Relaxed point defects in SnAs (C2/m)

Each is one defect in a periodic cell, named by the atoms that it adds and removes. Nearby atoms may have rearranged, and its site needn't be the most stable one. Unless it was free, the lattice is the bulk crystal's, which may come from another functional.

One interstitial H atom (As24HSn24, charge +1), loosely relaxed in r2SCAN+rVV10:
49
Lattice="-8.2657 6.0974 -0.1159 -1.5864 4.0649 9.9396 8.2657 10.1624 0.1159" pbc="T T T"
As -5.503 8.217 0.293
As 2.693 6.155 0.449
As 2.67 10.199 0.449
As 2.736 14.206 0.414
Sn -7.101 6.142 0.654
Sn 1.072 4.115 0.954
Sn 1.039 8.173 0.973
Sn 1.039 12.227 0.967
Sn -4.416 8.159 2.71
Sn -4.504 12.209 2.754
Sn 3.795 14.245 2.84
Sn 3.714 10.165 2.875
As -2.78 6.095 2.988
As -2.774 10.204 2.982
As -2.851 14.247 2.995
As 5.407 12.18 3.109
As 0.459 16.315 3.346
H -1.084 16.423 3.337
As -0.071 4.129 3.391
As -0.103 8.176 3.402
As -0.113 12.227 3.397
Sn -6.781 8.353 4.292
Sn 1.337 6.159 4.36
Sn 1.304 10.188 4.375
Sn 1.423 14.083 4.428
Sn -2.943 6.087 5.631
Sn -2.948 10.16 5.629
Sn -2.974 14.222 5.64
Sn 5.286 12.177 5.757
As -1.541 4.033 6.563
As -1.53 8.112 6.567
As -1.545 12.188 6.578
As -1.544 16.243 6.578
As -7.035 8.166 6.91
As 1.198 6.122 7.007
As 1.179 10.187 7.023
As 1.207 14.257 7.049
Sn -5.361 6.12 7.116
Sn -5.359 10.206 7.136
Sn 2.871 8.155 7.241
Sn 2.877 12.198 7.269
Sn -2.65 8.123 9
Sn -2.667 12.194 9.009
Sn -2.669 16.251 9.003
Sn 5.572 14.215 9.096
As -4.288 6.1 9.541
As -4.28 10.157 9.546
As -4.3 14.23 9.538
As 3.969 12.182 9.679

One interstitial H atom (As24HSn24, charge -1), loosely relaxed in r2SCAN+rVV10:
49
Lattice="-8.2657 6.0974 -0.1159 -1.5864 4.0649 9.9396 8.2657 10.1624 0.1159" pbc="T T T"
As -2.008 2.003 0.125
As -5.533 8.11 0.249
As 2.793 6.162 0.435
As 2.669 10.169 0.439
As 2.783 14.132 0.449
Sn -7.11 6.019 0.781
Sn 1.165 4.119 0.875
Sn 1.055 8.123 0.931
H -0.757 2.032 1.021
Sn 1.043 12.199 0.985
Sn -4.484 8.087 2.679
Sn -4.483 12.195 2.754
As -2.824 10.143 2.915
Sn 3.726 10.128 2.875
Sn 3.772 14.189 2.885
As -2.823 6.05 2.991
As -2.813 14.225 2.984
As 5.4 12.135 3.179
As -0.044 4.077 3.292
As -0.054 16.261 3.308
As -0.094 8.131 3.358
As -0.07 12.216 3.416
Sn -6.916 8.124 4.155
Sn 1.322 6.094 4.304
Sn 1.305 10.152 4.354
Sn 1.342 14.266 4.363
Sn -3.265 6.06 5.645
Sn -2.996 10.112 5.558
Sn -2.955 14.202 5.625
Sn 5.247 12.151 5.804
As -1.609 4.078 6.428
As -1.606 8.027 6.4
As -1.569 12.122 6.53
As -1.546 16.223 6.596
As -7.133 8.13 6.759
As 1.195 6.087 6.95
Sn -5.425 10.114 7.032
As 1.176 10.147 7.004
As 1.138 14.267 6.978
Sn 2.874 8.115 7.204
Sn 2.806 12.226 7.254
Sn 2.774 16.297 7.629
Sn -2.505 8.177 8.881
Sn -2.688 12.119 8.966
Sn 5.751 14.11 9.028
Sn -2.687 16.221 9.02
As -4.305 10.065 9.44
As -4.314 14.168 9.514
As 3.98 12.203 9.633

One interstitial H atom (As24HSn24, atomic moments summing to 0.6 μB), loosely relaxed in r2SCAN+rVV10:
49
Lattice="-8.2657 6.0974 -0.1159 -1.5864 4.0649 9.9396 8.2657 10.1624 0.1159" pbc="T T T"
As -5.536 8.131 0.298
As 2.739 6.109 0.422
As 2.728 10.186 0.414
As 2.715 14.221 0.417
Sn 1.108 4.078 0.939
Sn -7.168 6.105 0.853
Sn 1.102 8.146 0.946
Sn 1.08 12.2 0.971
H 5.851 12.194 1.418
Sn -4.453 8.109 2.719
Sn -4.456 12.178 2.732
Sn 3.806 10.136 2.837
Sn 3.791 14.224 2.838
As -2.764 6.069 2.896
As -2.776 10.141 2.944
As -2.769 14.206 2.949
As 5.465 12.181 3.087
As -0.031 4.084 3.368
As -0.017 8.155 3.383
As -0.03 12.209 3.408
As -0.041 16.284 3.402
Sn -6.882 8.144 4.214
Sn 1.38 6.105 4.331
Sn 1.396 10.178 4.353
Sn 1.371 14.239 4.359
Sn -2.925 6.026 5.551
Sn -2.913 10.115 5.585
Sn -2.908 14.188 5.604
Sn 5.312 12.138 5.796
As -1.504 3.996 6.55
As -1.504 8.056 6.503
As -1.504 12.135 6.547
As -1.51 16.204 6.589
As -7.035 8.13 6.854
Sn -5.362 6.083 7.019
As 1.25 6.083 6.981
As 1.249 10.142 7.002
As 1.216 14.217 7.007
Sn -5.332 10.141 7.078
Sn 2.935 8.107 7.206
Sn 2.902 12.184 7.295
Sn -2.579 8.102 8.947
Sn -2.622 12.139 8.986
Sn -2.638 16.192 9.025
Sn 5.671 14.163 9.111
As -4.199 6.063 9.46
As -4.247 10.099 9.498
As -4.273 14.16 9.519
As 4.026 12.153 9.71
